Relaxed structures from a DFT study of an O vacancy near the interface of amorphous ZrO2 on amorphous Al2O3

They can include metastable forms and reference structures, such as a clean host or a free molecule. Learned potentials proposed many of the starting structures, and made any amorphous part.

A periodic cell (Al104O315Zr80, charge +2), relaxed in HSE06:
499
Lattice="11 11 0 -11 11 0 0 0 23.5601" pbc="T T T"
Al 3.273 7.058 0.014
O 0.711 4.472 0.107
Al 3.272 18.085 0.115
Zr 0.034 6.509 0.179
O 0.672 15.456 0.179
Al -3.131 16.77 0.18
Zr 0.049 17.512 0.195
O 3.744 5.3 0.428
Zr 1.085 9.417 0.387
Zr 1.088 20.426 0.368
O -3.883 7.216 0.523
O -8.74 11.127 0.526
Zr 4.611 13.276 0.455
Zr -6.507 13.404 0.51
O 3.723 16.357 0.544
O -1.413 3.076 0.561
O 2.265 11.106 0.581
O -1.483 14.054 0.591
O 7.155 7.259 0.722
Zr -2.955 12.744 0.834
Zr 8.09 12.791 0.805
Zr -6.576 10.094 0.872
Zr 8.068 8.965 1.044
Zr 4.485 9.959 0.988
O -0.914 8.237 1.087
Zr -2.982 8.874 1.069
O -0.915 19.257 1.055
O 1.68 7.471 1.176
O 4.381 7.71 1.337
O 8.612 10.956 1.342
O 1.655 18.516 1.281
O -6.616 7.71 1.418
O -2.419 10.954 1.468
O 0.88 1.936 1.608
O -3.577 4.951 1.608
O -4.735 9.881 1.577
O 6.305 9.838 1.717
O 0.848 12.911 1.714
O -3.54 15.933 1.7
Zr -5.676 5.784 1.923
Zr 5.379 5.816 1.881
O -6.719 12.116 1.933
O 4.295 12.081 1.988
O 5.002 14.656 2.017
O -0.749 5.805 2.09
O -5.989 14.701 2.053
O -0.768 16.831 2.101
Zr 0.001 3.774 2.176
Zr -0.022 14.776 2.202
O 0.828 9.69 2.408
O 0.764 20.776 2.384
O 6.915 12.597 2.524
O 3.373 9.838 2.643
O -7.662 9.865 2.55
O -4.112 12.617 2.566
Zr -8.948 11.561 2.724
Zr 2.099 11.545 2.771
O 1.606 4.262 3.089
Zr -0.333 7.974 3.084
O -2.59 8.927 3.108
O 8.461 8.963 3.106
O 1.572 15.313 3.11
Zr -0.352 19.024 3.069
Zr 2.978 7.913 3.195
Zr 2.984 18.938 3.189
O 3.913 6.124 3.318
Zr -2.742 5.303 3.418
O 6.595 6.644 3.435
O -4.369 6.656 3.389
Zr -3.63 10.778 3.374
Zr 7.369 10.789 3.442
O 3.907 17.131 3.379
Zr -2.738 16.293 3.523
O -1.516 3.576 3.578
Zr 5.165 13.367 3.601
O -1.529 14.566 3.635
Zr -5.838 13.402 3.656
O 1.299 6.987 3.824
O 1.266 18.076 3.904
O -7.699 12.544 4.097
O 3.294 12.551 4.129
O 9.037 11.697 4.187
O 6.946 14.898 4.235
O -2.03 11.618 4.294
O -4.074 14.88 4.293
O -1.619 6.92 4.371
O -10.036 11.727 4.428
O -1.615 17.949 4.382
O -4.895 9.604 4.465
O 6.066 9.569 4.462
O 0.984 11.66 4.464
Zr 2.622 5.024 4.592
Zr 2.658 15.985 4.612
O -6.627 14.938 4.702
O 4.407 14.905 4.699
Zr -3.546 7.94 4.882
Zr 7.464 7.959 4.859
O -7.518 8.479 5.047
O -0.045 8.892 4.953
Zr 8.351 13.47 5.021
O -0.104 19.941 4.96
O 3.461 8.417 5.071
O 6.492 12.398 5.063
Zr -2.652 13.441 5.08
O -4.571 12.464 5.162
Zr -0.582 10.76 5.55
Zr 10.393 10.812 5.507
O 1.815 3.408 5.645
O -3.481 5.969 5.721
O -2.405 9.453 5.75
O 8.488 9.625 5.665
O 1.83 14.378 5.651
O -3.443 16.949 5.687
Zr -8.688 12.403 5.935
Zr 2.32 12.376 5.969
Zr 5.823 15.748 6
Zr -5.207 15.813 5.988
Zr -0.154 7.142 6.139
Zr 4.763 9.426 6.147
Zr -6.235 9.466 6.149
Zr -0.071 18.146 6.078
O 1.573 5.945 6.17
O 1.633 16.921 6.173
O -0.978 1.91 6.263
O -0.801 5.153 6.304
O -6.88 11.433 6.332
O 4.141 11.398 6.318
O -0.929 12.881 6.264
O -0.752 16.168 6.299
O 4.142 5.944 6.458
O 4.178 16.92 6.462
O -4.525 8.334 6.644
O 6.502 8.302 6.633
O -3.254 3.437 6.703
O -9.729 10.863 6.741
O 1.285 10.832 6.788
O -3.168 14.424 6.753
Zr 0.752 4.115 7.215
O 4.908 14.24 7.197
O -6.074 14.285 7.168
Zr 0.79 15.113 7.224
Zr -5.244 12.42 7.432
O 1.134 19.089 7.447
Zr -2.497 5.201 7.543
O 1.086 8.086 7.481
Zr 5.729 12.381 7.482
Zr -2.458 16.221 7.511
Zr -3.191 9.691 7.59
Zr 7.814 9.686 7.57
O -1.066 10.454 7.617
O 9.923 10.453 7.572
O -3.206 11.792 7.58
O 7.765 11.787 7.628
O -1.568 18.296 7.637
Zr 2.845 6.905 7.709
O -1.584 7.244 7.702
Zr 2.898 17.892 7.704
O 1.617 2.312 7.901
O -7.217 8.74 7.945
O 5.823 10.323 7.939
O -5.174 10.372 7.931
O 1.645 13.304 7.91
O -4.541 16.305 7.94
O -4.557 5.267 7.975
O 3.761 8.73 7.954
Zr -1.455 1.59 8.239
Zr -1.43 12.597 8.235
O -0.967 3.703 8.42
O -0.909 14.696 8.415
Zr 0.761 20.886 8.431
O 1.565 5.419 8.546
Zr 0.76 9.875 8.486
O 1.589 16.436 8.551
O 4.035 11.973 8.929
O -6.937 12.034 8.95
Zr -5.856 15.235 9.004
Zr 5.133 15.198 9.043
O -4.787 13.433 9.193
O 6.186 13.389 9.234
O 4.123 6.046 9.435
O 4.133 17.041 9.445
O 0.007 0.724 9.499
O -2.626 9.228 9.478
O 8.403 9.235 9.466
Zr -6.654 10.053 9.532
O 0.056 11.745 9.515
O -2.327 16.557 9.527
O -2.396 5.543 9.572
Zr 4.341 10.01 9.555
O 3.268 3.645 9.757
O -8.773 10.442 9.767
O 2.23 10.389 9.84
Zr -8.713 12.788 9.774
Zr 2.293 12.776 9.795
O 3.256 14.629 9.766
Zr -1.522 7.41 9.924
Zr -1.473 18.42 9.879
O 0.099 19.72 10.028
O -2.052 2.155 10.101
O 0.058 8.705 10.062
O -2.014 13.157 10.103
O 2.304 7.382 10.241
O -5.211 8.519 10.172
O 5.792 8.493 10.168
O 2.336 18.396 10.274
Zr 2.176 5.315 10.476
Zr 2.181 16.324 10.488
O 0.869 3.702 10.628
Zr -1.383 4.022 10.605
Zr -1.316 15.032 10.586
O 5.853 10.915 10.723
O -5.136 10.962 10.707
O 0.896 14.701 10.652
O -5.343 15.073 11.027
O -0.358 6.04 11.08
Zr 4.521 7.24 11.085
Zr -6.504 7.288 11.075
Zr -5.396 12.904 11.056
Zr 5.643 12.858 11.118
O 5.617 15.013 11.071
O -0.273 17.051 11.061
Zr -3.686 9.62 11.194
Zr 7.333 9.575 11.175
Zr -0.777 0.814 11.439
O -7.328 9.129 11.44
O 3.682 9.047 11.511
Zr -0.753 11.843 11.455
O 3.733 12.606 11.472
O -7.296 12.651 11.466
O -2.489 18.796 11.549
Zr 1.581 19.944 11.547
O -2.525 7.85 11.606
Zr 1.575 8.915 11.563
O 1.311 1.409 11.729
O 1.336 12.425 11.76
O -2.704 11.304 11.926
O 8.27 11.302 11.907
O -2.749 4.431 12.133
O -2.651 15.489 12.088
O -0.813 2.691 12.226
O 3.261 5.948 12.217
O -4.808 6.557 12.198
O 6.233 6.58 12.181
O -0.779 13.723 12.229
Al -4.356 15.855 12.185
O 3.298 16.924 12.204
Al 0.89 3.136 12.337
Al -4.467 4.826 12.264
O 0.016 10.118 12.313
O -0.013 21.095 12.305
Al 0.926 14.155 12.379
Al -0.226 6.248 12.849
Al -0.16 17.264 12.836
Al -8.249 12.204 12.913
Al 2.78 12.201 12.936
O -4.488 13.106 12.86
O 6.511 13.056 12.932
O 1.128 7.438 12.986
O 1.185 18.458 12.991
Al -3.432 7.342 13.114
Al -3.352 18.324 13.112
O 0.656 4.736 13.184
O -4.026 9.096 13.159
O 7.165 9.082 13.158
O 0.738 15.773 13.214
O 2.192 2.863 13.549
O -8.881 10.483 13.451
O 2.146 10.501 13.499
Al 8.147 12.297 13.492
Al -2.843 12.368 13.473
O 2.222 13.858 13.59
O -1.889 6.274 13.679
O -1.804 17.303 13.682
Al 2.746 6.627 13.821
O -6.711 11.614 13.768
O 4.293 11.641 13.839
O -1.132 11.791 13.85
Al 2.784 17.606 13.793
O 9.849 11.736 13.856
O -4.296 15.669 13.949
O -4.393 4.577 14.024
Al -2.602 4.517 14.086
Al -10.666 10.672 14.09
Al 0.343 10.702 14.081
Al -2.517 15.585 14.135
O -7.411 8.199 14.161
Al -5.356 12.543 14.327
O -2.353 2.794 14.441
O 3.438 8.179 14.371
Al 5.689 12.489 14.411
O -2.316 13.855 14.421
Al -7.398 10.042 14.456
Al 3.649 10.007 14.495
O 4.372 5.917 14.679
O 7.089 11.421 14.725
O -3.943 11.5 14.677
O 4.428 16.857 14.707
Al 1.462 4.057 14.79
Al 6.939 9.636 14.821
Al -4.159 9.74 14.804
O -4.221 7.329 14.904
O 6.886 7.302 14.9
Al 1.549 15.103 14.851
O 0.843 1.201 15.145
Al -0.787 2.098 15.087
Al -0.775 13.145 15.12
Al -5.569 15.625 15.108
O 1.83 5.826 15.178
Al -6.071 7.538 15.199
O 0.831 12.191 15.19
O 2.002 16.849 15.236
Al 4.977 7.559 15.266
O 5.266 9.405 15.261
Al 5.428 15.576 15.316
O -0.26 9.694 15.403
O -5.812 13.866 15.408
O -0.213 20.655 15.436
O -0.227 3.829 15.48
O -5.806 9.54 15.458
O -0.137 14.848 15.519
O 5.321 13.738 15.643
O -2.825 9.235 15.844
O -2.652 5.164 15.969
O 8.198 9.175 15.995
O -7.899 10.908 15.953
O 3.174 10.884 16
O -2.506 16.215 16.007
Al -2.866 7.397 16.108
Al -2.747 18.287 16.124
O 2.317 3.234 16.17
Al 2.205 12.381 16.234
O 2.447 14.195 16.17
Al -8.826 12.391 16.284
O -1.114 7.111 16.366
O -0.978 18.115 16.439
Al -1.754 10.496 16.547
O 9.651 12.236 16.536
O -1.456 12.283 16.517
Al -0.925 5.136 16.558
Al 9.319 10.434 16.632
Al -0.703 16.225 16.64
Al -0.084 8.522 16.677
Al 0.091 19.499 16.736
Al 1.83 6.275 16.868
O -6.684 7.372 16.868
O -5.18 15.831 16.856
O 4.765 7.196 17.018
Al 2.372 17.329 16.967
O 5.846 15.802 17.091
Al -6.622 10.498 17.181
Al -5.541 13.683 17.239
O 1.496 7.958 17.311
O -5.763 11.991 17.432
Al 5.573 13.458 17.436
O 1.679 18.988 17.362
Al -3.393 4.653 17.529
O 0.453 5.508 17.545
Al 4.077 10.596 17.48
O -3.776 13.991 17.477
Al -3.451 15.815 17.526
O 0.824 16.557 17.491
O -3.695 7.229 17.688
Al -2.638 12.714 17.724
O 7.306 13.836 17.749
O -3.564 17.935 17.733
O -0.749 9.748 17.831
O -3.063 11.028 17.817
O 5.402 11.766 17.78
Al 8.649 12.715 17.845
Al 2.429 3.504 17.938
O 2.903 5.365 17.858
Al 4.617 5.598 17.922
O 8.051 11.069 17.938
O 2.644 12.516 17.945
Al 2.65 14.404 17.934
O -0.575 20.778 17.874
Al -5.425 7.732 18.028
O -8.527 12.674 18.018
O -1.55 4.281 18.109
O 3.243 16.204 18.06
O 5.244 9.45 18.153
O -5.485 9.473 18.206
O -1.245 15.482 18.227
Al 5.859 7.833 18.32
O -8.001 10.194 18.375
O 2.664 10.137 18.473
O -6.684 14.575 18.474
O 4.411 14.184 18.638
Al 6.581 10.512 18.722
Al 4.914 16.026 18.677
Al 1.969 8.639 18.904
Al 2.216 19.742 18.891
Al -4.132 10.307 18.962
O 1.298 14.521 19.061
Al 0.328 15.99 19.123
O 1.093 3.575 19.177
Al 0.03 5.119 19.243
O -3.464 5.171 19.262
O -2.106 13.102 19.332
O -3.315 16.034 19.347
O -1.583 2.037 19.449
O 5.278 6.414 19.374
O -5.657 6.641 19.367
Al -0.407 10.452 19.429
Al -3.076 6.998 19.477
O 7.147 8.801 19.457
Al -8.267 11.59 19.506
Al -2.982 17.838 19.525
Al -0.211 21.427 19.486
Al 2.486 11.572 19.557
O -1.327 6.765 19.689
O -3.393 8.894 19.738
O 0.682 11.785 19.713
Al -2.315 3.882 19.769
O -10.091 11.781 19.849
Al -2.05 14.842 19.792
O -1.365 18.194 19.825
O 0.535 9.016 19.878
O 0.786 20.058 19.9
O 1.08 6.299 20.1
O 3.007 7.946 20.116
O 3.05 18.807 20.111
Al 0.206 2.413 20.22
O 1.041 17.242 20.184
O 6.648 11.381 20.329
O -4.433 11.508 20.331
Al -6.88 14.401 20.266
O -7.06 12.689 20.45
Al 0.856 13.475 20.464
O 5.24 15.48 20.478
Al -0.079 7.549 20.632
O 9.441 10.728 20.565
O -1.648 10.845 20.596
O 2.606 13.021 20.58
Al 3.874 14.213 20.593
Al 0.041 18.638 20.65
O -0.814 4.15 20.718
O 3.67 10.661 20.738
Al 8.223 12.201 20.708
O -0.495 15.039 20.702
O -7.568 10.392 20.816
Al -2.818 12.308 20.794
Al 2.684 6.317 20.911
O 7.669 13.942 20.852
O -5.448 15.121 20.893
Al 2.625 17.262 21.01
O 3 4.521 21.106
O -3.833 18.012 21.121
Al 5.7 6 21.207
Al -5.308 6.094 21.201
O -3.789 7.01 21.195
Al 7.114 8.764 21.267
Al -6.069 11.265 21.268
Al -3.858 8.739 21.442
Al -7.131 8.755 21.415
Al 3.879 8.901 21.369
O -2.791 14.163 21.369
O 2.878 15.501 21.358
Al 5.182 11.311 21.462
O 4.986 13.228 21.565
O -5.465 9.396 21.714
O 5.551 9.384 21.743
Al 6.31 14.44 21.798
O 4.282 6.906 21.876
O 0.304 2.385 22.043
O -6.725 6.925 21.957
Al -4.267 14.692 22.077
O 0.356 13.322 22.209
O 0.007 7.996 22.327
Al -1.552 10.612 22.346
Al 9.466 10.606 22.335
O 0.123 19.086 22.368
O -4.58 5.045 22.542
O 8.284 9.296 22.515
O -2.674 11.942 22.546
O 8.471 12.048 22.455
Al -0.696 3.828 22.624
O 1.926 6.272 22.555
O -2.661 9.272 22.613
Al -0.758 14.756 22.594
O 1.915 17.31 22.681
O -4.487 16.252 22.778
O -1.613 5.445 22.93
O -1.579 16.469 22.935
Al 2.458 4.516 22.953
O 3.05 8.885 23.006
O -6.181 11.596 23.015
O -7.929 8.871 23.088
O -0.019 10.856 23.102
Al 2.433 15.51 23.145
O 0.014 21.925 23.061
O 2.696 2.741 23.237
O 5.031 11.388 23.228
Al 1.185 1.483 23.413
O -4.591 13.619 23.384
O 6.552 13.684 23.441
Al -3.267 5.66 23.547
Al 1.253 12.515 23.546
O 2.73 13.75 23.467

A periodic cell (Al104O315Zr80, charge +1, net moment 1 μB), relaxed in HSE06:
499
Lattice="11 11 0 -11 11 0 0 0 23.5601" pbc="T T T"
Al 3.299 7.068 0.037
O 0.715 4.485 0.109
O -4.439 13.636 0.058
Al -3.167 16.737 0.117
Al 3.318 18.084 0.095
Zr 0.061 6.524 0.18
O 0.72 15.481 0.164
Zr 0.076 17.529 0.197
Zr 1.11 9.432 0.379
Zr 4.63 13.278 0.441
Zr -6.463 13.46 0.439
Zr 1.134 20.433 0.366
O 3.745 5.308 0.463
O -3.854 7.213 0.478
O -8.718 11.143 0.536
O 3.762 16.348 0.53
O -1.408 3.082 0.561
O 2.289 11.117 0.575
O -1.386 14.077 0.557
O 7.146 7.247 0.67
Zr 8.105 12.785 0.8
Zr -6.524 10.147 0.862
Zr -2.849 12.768 0.874
Zr -2.949 8.859 1.045
Zr 4.489 9.97 0.992
O -0.891 8.237 1.074
Zr 8.075 8.93 1.055
O -0.895 19.255 1.067
O 1.693 7.495 1.192
O 1.688 18.525 1.271
O -6.582 7.683 1.419
O 4.394 7.717 1.361
O 8.608 10.947 1.354
O -2.387 10.917 1.484
O 0.861 1.925 1.63
O -3.56 4.955 1.583
O -4.696 9.859 1.58
O 6.313 9.829 1.712
O 0.87 12.921 1.695
O -3.503 15.962 1.695
Zr -5.659 5.778 1.922
Zr 5.404 5.806 1.874
O -6.584 12.095 1.91
O 4.316 12.082 1.981
O 5.019 14.649 2.01
O -0.743 5.81 2.081
O -5.977 14.716 2.065
O -0.701 16.844 2.127
Zr 0.022 3.773 2.18
Zr 0.008 14.799 2.196
O 0.809 9.729 2.391
O 0.79 20.772 2.383
O -7.64 9.866 2.53
O 6.933 12.606 2.532
O 3.366 9.84 2.646
Zr -8.935 11.549 2.721
O -3.975 12.641 2.687
Zr 2.097 11.554 2.761
O 1.62 4.272 3.097
Zr -0.32 7.993 3.082
O -2.545 8.891 3.103
O 8.468 8.965 3.113
O 1.61 15.304 3.116
Zr -0.311 19.012 3.072
Zr 3.005 7.904 3.201
Zr 3.023 18.941 3.164
O 3.943 6.118 3.335
Zr -3.583 10.741 3.334
Zr -2.715 5.31 3.387
O -4.333 6.657 3.38
O 6.627 6.667 3.418
Zr 7.384 10.786 3.416
O 3.941 17.128 3.387
Zr -2.717 16.305 3.511
O -1.5 3.577 3.574
Zr -5.82 13.383 3.614
Zr 5.166 13.371 3.598
O -1.517 14.558 3.604
O 1.314 7.006 3.82
O 1.313 18.074 3.886
O -7.696 12.534 4.069
O 3.292 12.562 4.12
O 9.03 11.695 4.207
O 6.968 14.921 4.227
O -2.034 11.589 4.341
O -4.058 14.911 4.275
O -1.591 6.909 4.379
O -10.032 11.716 4.429
O -1.598 17.957 4.387
O -4.857 9.614 4.47
O 6.08 9.593 4.467
O 0.985 11.676 4.467
Zr 2.658 5.012 4.602
Zr 2.67 16.01 4.618
O -6.613 14.904 4.709
O 4.419 14.91 4.696
Zr -3.526 7.934 4.893
Zr 7.469 7.962 4.862
O -0.025 8.902 4.95
O -7.489 8.484 5.031
Zr 8.352 13.482 5.02
O -0.079 19.941 4.963
O 3.478 8.409 5.085
O 6.479 12.438 5.09
Zr -2.677 13.438 5.05
O -4.615 12.537 5.249
Zr 10.396 10.809 5.516
Zr -0.571 10.759 5.56
O 1.822 3.405 5.652
O -3.48 5.986 5.745
O 8.514 9.603 5.685
O 1.843 14.4 5.663
O -3.451 16.973 5.699
O -2.372 9.413 5.775
Zr -8.687 12.4 5.922
Zr 2.319 12.393 5.961
Zr -5.185 15.769 5.986
Zr 5.833 15.751 5.996
Zr -0.152 7.139 6.135
Zr 4.769 9.443 6.145
Zr -6.223 9.473 6.141
Zr -0.091 18.163 6.102
O 1.576 5.942 6.16
O 1.618 16.941 6.175
O -0.98 1.92 6.27
O -0.801 5.15 6.31
O -6.892 11.43 6.325
O 4.139 11.414 6.308
O -0.945 12.91 6.264
O -0.768 16.184 6.3
O 4.142 5.921 6.443
O 4.169 16.918 6.463
O 6.498 8.323 6.638
O -3.266 3.449 6.701
O -4.521 8.346 6.651
O -3.201 14.46 6.721
O 1.291 10.85 6.797
O -9.74 10.878 6.754
Zr 0.754 4.12 7.218
O -6.105 14.295 7.196
O 4.895 14.252 7.193
Zr 0.772 15.132 7.218
Zr -5.25 12.436 7.421
O 1.093 8.091 7.473
Zr 5.731 12.4 7.46
Zr -2.473 16.235 7.519
O 1.132 19.106 7.456
Zr -2.498 5.209 7.552
Zr -3.193 9.709 7.593
Zr 7.808 9.701 7.577
O -1.063 10.467 7.622
O 9.917 10.463 7.586
O -3.202 11.806 7.595
O 7.765 11.802 7.632
Zr 2.86 6.901 7.678
O -1.567 7.231 7.718
Zr 2.891 17.902 7.701
O -1.57 18.306 7.66
O 1.599 2.319 7.908
O -7.216 8.745 7.938
O 5.814 10.346 7.936
O -5.178 10.388 7.928
O 1.602 13.319 7.912
O -4.551 16.309 7.949
O -4.563 5.27 7.981
O 3.758 8.734 7.952
Zr -1.452 1.599 8.245
Zr -1.423 12.614 8.232
O -0.976 3.713 8.429
O -0.939 14.726 8.416
Zr 0.749 20.893 8.444
O 1.567 5.438 8.544
Zr 0.755 9.872 8.483
O 1.568 16.453 8.551
O -6.961 12.038 8.943
O 4.004 11.988 8.915
Zr -5.869 15.249 9.016
Zr 5.113 15.21 9.033
O -4.8 13.446 9.202
O 6.167 13.402 9.23
O 4.101 6.066 9.439
O 4.116 17.052 9.446
O -0.004 0.731 9.515
O -2.638 9.231 9.477
O 8.367 9.249 9.481
Zr 4.322 10.027 9.545
Zr -6.666 10.062 9.526
O 0.044 11.752 9.521
O -2.36 16.579 9.544
O -2.407 5.55 9.585
O 3.251 3.655 9.775
O -8.785 10.443 9.775
O 2.213 10.399 9.841
Zr -8.722 12.792 9.773
Zr 2.269 12.78 9.781
O 3.23 14.64 9.757
Zr -1.53 7.417 9.931
Zr -1.509 18.443 9.905
O 0.075 19.723 10.033
O -2.055 2.163 10.115
O 0.05 8.712 10.062
O -2.02 13.176 10.103
O -5.226 8.523 10.173
O 5.762 8.509 10.176
O 2.288 7.395 10.295
O 2.32 18.407 10.282
Zr 2.16 5.328 10.484
Zr 2.17 16.334 10.484
O 0.847 3.72 10.626
Zr -1.395 4.035 10.614
Zr -1.347 15.056 10.597
O 5.826 10.939 10.709
O -5.155 10.968 10.702
O 0.862 14.736 10.659
O -5.364 15.081 11.041
O -0.369 6.057 11.099
Zr -6.523 7.299 11.085
Zr 4.48 7.267 11.099
Zr -5.406 12.911 11.063
Zr 5.617 12.877 11.113
O 5.588 15.027 11.069
O -0.328 17.081 11.085
Zr -3.705 9.625 11.193
Zr 7.289 9.599 11.192
O -7.338 9.137 11.443
Zr -0.8 0.837 11.454
O 3.661 9.082 11.517
Zr -0.786 11.863 11.452
O -7.307 12.64 11.463
O 3.706 12.627 11.461
O -2.542 7.857 11.609
Zr 1.554 8.939 11.576
O -2.526 18.852 11.587
Zr 1.568 19.954 11.557
O 1.295 1.425 11.733
O 1.307 12.444 11.753
O -2.741 11.326 11.915
O 8.239 11.311 11.915
O -2.781 4.43 12.136
O -2.683 15.5 12.106
O -0.816 2.719 12.249
O 3.253 5.953 12.241
O -4.828 6.566 12.204
O 6.201 6.597 12.192
O -0.804 13.736 12.241
Al -4.391 15.872 12.202
O 3.268 16.932 12.209
Al 0.891 3.154 12.335
Al -4.497 4.835 12.265
O -0.029 10.129 12.307
O -0.033 21.106 12.296
Al 0.899 14.176 12.377
Al -0.229 6.261 12.869
Al -8.264 12.206 12.911
Al 2.745 12.218 12.917
O -4.523 13.117 12.879
O 6.479 13.06 12.934
Al -0.198 17.291 12.856
O 1.123 7.458 13.024
O 1.161 18.47 13.003
Al -3.448 7.351 13.118
Al -3.41 18.362 13.123
O 0.682 4.76 13.179
O -4.041 9.106 13.156
O 7.03 9.111 13.187
O 0.694 15.789 13.223
O -8.889 10.469 13.421
O 2.203 2.88 13.538
O 2.104 10.496 13.457
Al 8.106 12.287 13.509
Al -2.882 12.372 13.477
O 2.21 13.884 13.574
O -1.905 6.27 13.677
O -1.86 17.343 13.691
Al 2.728 6.629 13.845
O -6.739 11.629 13.785
O 4.271 11.616 13.793
O 9.821 11.734 13.839
Al 2.763 17.609 13.812
O -1.183 11.785 13.854
O -4.429 4.577 14.027
O -4.332 15.705 13.966
Al -2.634 4.518 14.074
Al 0.301 10.708 14.074
Al -2.553 15.598 14.14
Al 0.318 21.663 14.077
O -7.421 8.199 14.16
O 3.493 8.197 14.336
O -2.382 2.794 14.445
Al -7.412 10.035 14.445
Al -5.38 12.547 14.355
Al 5.641 12.491 14.399
O -2.358 13.861 14.423
Al 3.581 10.03 14.456
O 4.335 5.912 14.73
O 7.03 11.417 14.734
O -3.967 11.499 14.68
O 4.381 16.863 14.7
Al 1.474 4.053 14.785
Al -4.161 9.736 14.81
Al 1.502 15.111 14.846
O -4.227 7.334 14.9
O 6.818 7.386 14.937
Al 6.867 9.631 14.885
O 0.846 1.2 15.088
Al -0.794 2.089 15.05
O 0.809 12.216 15.132
Al -0.812 13.15 15.107
O 1.794 5.825 15.218
Al -6.081 7.539 15.21
Al -5.578 15.632 15.155
Al 4.937 7.545 15.321
Al 5.369 15.572 15.304
O 1.943 16.855 15.252
O -0.221 3.812 15.439
O -0.243 9.694 15.414
O -5.809 13.877 15.437
O -0.214 20.654 15.422
O -5.814 9.549 15.453
O 5.175 9.485 15.49
O -0.187 14.856 15.507
O 5.237 13.735 15.621
O -2.811 9.232 15.829
O -7.929 10.87 15.942
O -2.681 5.177 15.971
O 8.176 9.209 16.023
O 3.117 10.908 15.951
O -2.552 16.242 15.98
Al -2.857 7.372 16.106
Al -2.761 18.302 16.128
O 2.309 3.216 16.171
Al 2.158 12.391 16.223
O 2.379 14.224 16.173
Al -8.84 12.363 16.256
O -1.099 7.081 16.364
O -0.994 18.117 16.42
O 9.663 12.247 16.507
O -1.442 12.287 16.526
Al -0.973 5.003 16.575
Al -1.765 10.499 16.56
Al -0.765 16.209 16.641
Al -0.097 8.507 16.684
Al 9.28 10.481 16.682
Al 0.065 19.508 16.723
Al 1.724 6.206 16.924
O -6.648 7.393 16.876
O -5.171 15.843 16.898
Al 2.235 17.282 16.995
O 4.73 7.194 17.058
O 5.808 15.836 17.057
Al 4.255 10.355 17.219
Al -6.621 10.469 17.159
O 1.468 7.903 17.337
Al -5.532 13.672 17.271
O -5.791 11.98 17.397
Al 5.457 13.373 17.413
O 1.641 18.958 17.361
Al -3.46 4.53 17.474
O -3.774 13.978 17.531
O 0.339 5.411 17.65
Al -3.402 15.804 17.567
O 0.72 16.515 17.552
O -3.672 7.295 17.691
O 5.348 11.684 17.703
O -3.541 17.957 17.734
O -0.757 9.735 17.836
O -3.059 11.048 17.817
Al -2.592 12.732 17.765
Al 8.716 12.898 17.809
O 7.148 13.764 17.751
Al 2.489 3.435 17.946
O -1.685 3.825 17.876
O 2.862 5.337 17.879
O 2.49 12.559 17.926
O -0.59 20.775 17.872
Al 4.594 5.575 17.968
Al -5.397 7.741 18.031
O 8.093 11.177 17.969
O -8.553 12.618 17.986
Al 2.512 14.412 17.96
O 3.165 16.206 18.068
O 5.392 9.402 18.189
O -5.474 9.482 18.213
O -1.404 15.448 18.178
Al 5.905 7.778 18.327
O 2.837 10.079 18.35
O -7.996 10.152 18.355
O -6.699 14.553 18.488
O 4.335 14.18 18.593
Al 4.856 16.029 18.614
Al 6.657 10.52 18.732
Al 2.058 8.644 18.872
Al 2.226 19.706 18.879
Al -4.116 10.305 18.963
O -3.277 5.193 19.141
O 1.163 14.535 19.137
O 1.197 3.516 19.241
Al 0.153 16.017 19.221
O -5.655 6.608 19.337
Al 0.268 5.076 19.391
O 5.272 6.452 19.389
Al -2.997 7.028 19.439
Al -0.381 10.422 19.43
Al 2.603 11.516 19.44
O -2.043 13.09 19.372
O -3.362 16.099 19.371
O -1.511 1.993 19.5
O 7.289 8.772 19.513
Al -8.252 11.548 19.479
Al -2.941 17.875 19.549
Al -0.206 21.401 19.487
Al -2.246 3.858 19.717
O -1.268 6.853 19.722
O -3.361 8.911 19.739
O 0.781 11.681 19.717
O 0.626 9.027 19.849
O -1.267 18.042 19.767
O -10.063 11.729 19.862
Al -2.207 14.833 19.864
O 0.79 20.024 19.879
O 3.062 7.956 20.122
O 3.074 18.8 20.107
Al 0.239 2.345 20.227
O 1.17 6.342 20.15
O 1.082 17.212 20.204
O 6.676 11.39 20.324
O -4.428 11.491 20.327
O -7.079 12.664 20.386
Al 0.954 13.334 20.424
Al -6.861 14.387 20.353
O 5.322 15.447 20.394
O 2.697 12.985 20.486
Al 3.936 14.202 20.541
O -0.759 4.196 20.648
Al -0.011 7.598 20.639
O 9.465 10.685 20.587
O -1.612 10.838 20.596
Al 0.079 18.604 20.649
O 3.715 10.638 20.707
Al 8.269 12.185 20.694
O -5.426 15.243 20.736
O -7.533 10.373 20.798
Al -2.839 12.309 20.817
O 7.737 13.955 20.836
O -0.711 15.206 20.757
Al 2.772 6.343 20.961
Al 2.668 17.25 20.995
O 2.999 4.53 21.146
Al -5.28 6.076 21.146
O -3.763 6.991 21.14
Al 5.752 5.994 21.201
Al -6.064 11.296 21.249
O -3.77 17.999 21.184
Al 7.157 8.752 21.308
O -3.059 14.082 21.302
O 2.961 15.491 21.339
Al -7.089 8.749 21.409
Al -3.829 8.721 21.434
Al 3.925 8.905 21.372
Al 5.212 11.306 21.449
O 5.029 13.223 21.543
O -5.43 9.379 21.729
O 5.595 9.39 21.75
Al 6.357 14.425 21.768
O -6.683 6.913 21.937
O 4.326 6.918 21.901
O 0.285 2.391 22.041
O 0.412 13.38 22.135
Al -4.534 14.556 22.101
O 0.073 8.045 22.338
Al -1.513 10.619 22.339
Al 9.494 10.599 22.355
O 0.14 19.089 22.36
O -4.556 5.032 22.501
O 8.32 9.289 22.55
O 8.491 12.04 22.452
Al -0.684 3.836 22.634
O 1.955 6.289 22.584
O -2.619 9.267 22.599
O -2.608 11.954 22.571
Al -0.69 14.828 22.582
O 1.96 17.313 22.668
O -4.556 16.178 22.79
O -1.587 5.448 22.904
Al 2.476 4.514 22.972
O 3.087 8.896 23.015
O -6.158 11.603 22.993
O -1.561 16.505 22.981
O -7.889 8.874 23.086
O 0.025 10.909 23.09
Al 2.478 15.512 23.119
O 0.041 21.931 23.076
O 5.036 11.39 23.217
O 2.646 2.743 23.285
Al 1.199 1.501 23.431
O 2.75 13.745 23.441
O 6.576 13.679 23.428
Al -3.253 5.653 23.513
Al 1.255 12.518 23.519
